Relaxed structures: Fm-3m Ag(111) on Pbcn MgNb2O6(100)

4 cells of Ag(111) on 1 of MgNb2O6(100), with [1-21] along [001]; the film is strained by +0.3% and −1.6% in the plane and +0.6% along its normal. The learned potential PET-MAD placed the film on the substrate, for up to three pairs of terminations. DFT then relaxed up to 6 Å on each side of the interface, with the rest of the substrate held and the rest of the film rigid, and the same atoms of each slab alone.

The interface (20 Ag, 6 Mg, 12 Nb and 36 O atoms), relaxed in r2SCAN+rVV10:
74
Lattice="5.0143 0 0 0 5.6844 0 0 0 44.8" pbc="T T F"
Mg 3.998 4.141 6.558
O 3.194 2.431 6.897
O 0.052 0.307 7.116
O 0.667 3.428 7.075
O 2.66 5.32 7.176
Nb 3.706 1.192 8.065
Nb 1.221 4.658 8.239
O 2.055 0.807 9.301
O 4.57 4.962 9.38
O 4.615 2.15 9.518
O 2.126 3.562 9.557
Nb 1.233 1.805 10.748
Nb 3.752 3.886 10.758
O 2.867 2.243 11.663
O 0.36 3.442 11.663
O 0.442 0.645 11.887
O 2.949 5.04 11.887
Mg 3.761 0.938 13.007
Mg 1.254 4.747 13.007
O 2.065 0.645 14.128
O 4.572 5.04 14.128
O 4.654 2.243 14.352
O 2.147 3.442 14.352
Nb 1.264 1.794 15.263
Nb 3.771 3.89 15.263
O 2.911 2.14 16.463
O 0.403 3.544 16.463
O 0.403 0.702 16.63
O 2.911 4.982 16.63
Nb 3.771 1.048 17.83
Nb 1.264 4.636 17.83
O 2.147 0.6 18.741
O 4.654 5.085 18.741
O 4.572 2.197 18.965
O 2.065 3.487 18.965
Mg 1.254 1.904 20.086
Mg 3.761 3.78 20.086
O 2.949 2.197 21.206
O 0.442 3.487 21.206
O 0.36 0.6 21.43
O 2.867 5.085 21.43
Nb 3.747 1.048 22.35
Nb 1.239 4.645 22.33
O 4.639 4.987 23.546
O 2.123 0.683 23.572
O 4.59 2.099 23.742
O 2.086 3.549 23.704
Nb 3.719 3.878 24.868
Nb 1.242 1.745 24.965
O 0.286 3.353 25.82
O 2.744 2.384 25.899
O 3.116 5.06 26.074
O 0.576 0.631 26.204
Mg 1.358 4.646 26.698
Ag 3.035 2.15 28.654
Ag 0.531 0.717 28.837
Ag 3.066 4.981 28.898
Ag 0.528 3.527 29.013
Ag 3.901 0.742 31.178
Ag 1.414 2.111 31.227
Ag 3.869 3.543 31.24
Ag 1.385 4.99 31.245
Ag 2.241 0.712 33.587
Ag 4.748 2.133 33.587
Ag 2.241 3.554 33.587
Ag 4.748 4.975 33.587
Ag 0.574 0.708 35.95
Ag 3.082 2.129 35.95
Ag 0.574 3.55 35.95
Ag 3.082 4.971 35.95
Ag 3.923 0.71 38.324
Ag 1.416 2.131 38.324
Ag 3.923 3.553 38.324
Ag 1.416 4.974 38.324

The slab of Pbcn MgNb2O6(100) alone (6 Mg, 12 Nb and 36 O atoms), relaxed in r2SCAN+rVV10:
54
Lattice="5.0143 0 0 0 5.6844 0 0 0 33.6" pbc="T T F"
Mg 3.998 4.141 6.811
O 3.194 2.431 7.151
O 0.667 3.428 7.328
O 0.052 0.307 7.369
O 2.66 5.32 7.429
Nb 3.706 1.192 8.318
Nb 1.221 4.658 8.492
O 2.055 0.807 9.554
O 4.57 4.962 9.633
O 4.615 2.15 9.771
O 2.126 3.562 9.81
Nb 1.233 1.805 11.001
Nb 3.752 3.886 11.012
O 2.867 2.243 11.916
O 0.36 3.442 11.916
O 0.442 0.645 12.14
O 2.949 5.04 12.14
Mg 3.761 0.938 13.261
Mg 1.254 4.747 13.261
O 2.065 0.645 14.381
O 4.572 5.04 14.381
O 4.654 2.243 14.605
O 2.147 3.442 14.605
Nb 1.264 1.794 15.517
Nb 3.771 3.89 15.517
O 2.911 2.14 16.716
O 0.403 3.544 16.716
O 0.403 0.702 16.883
O 2.911 4.982 16.883
Nb 3.771 1.048 18.083
Nb 1.264 4.636 18.083
O 2.147 0.6 18.994
O 4.654 5.085 18.994
O 4.572 2.197 19.218
O 2.065 3.487 19.218
Mg 1.254 1.904 20.339
Mg 3.761 3.78 20.339
O 2.949 2.197 21.459
O 0.442 3.487 21.459
O 0.36 0.6 21.683
O 2.867 5.085 21.683
Nb 3.741 1.038 22.597
Nb 1.244 4.637 22.588
O 2.113 0.69 23.823
O 4.64 4.97 23.788
O 4.566 2.047 24.042
O 2.069 3.559 23.964
Nb 3.729 3.872 25.104
Nb 1.193 1.646 25.27
O 2.554 2.533 26.226
O 0.145 3.201 26.177
O 3.171 5.101 26.269
O 0.68 0.403 26.433
Mg 1.488 4.378 26.798

The strained slab of Fm-3m Ag(111) alone (20 Ag atoms), relaxed in r2SCAN+rVV10:
20
Lattice="5.0143 0 0 0 5.6844 0 0 0 23.04" pbc="T T F"
Ag 0.528 0.693 6.782
Ag 3.037 2.112 6.785
Ag 0.528 3.533 6.785
Ag 3.033 4.955 6.782
Ag 3.897 0.693 9.161
Ag 1.388 2.113 9.163
Ag 3.898 3.536 9.162
Ag 1.39 4.957 9.162
Ag 2.247 0.697 11.521
Ag 4.754 2.118 11.521
Ag 2.247 3.539 11.521
Ag 4.754 4.96 11.521
Ag 0.58 0.693 13.884
Ag 3.087 2.114 13.884
Ag 0.58 3.535 13.884
Ag 3.087 4.957 13.884
Ag 3.929 0.696 16.258
Ag 1.422 2.117 16.258
Ag 3.929 3.538 16.258
Ag 1.422 4.959 16.258
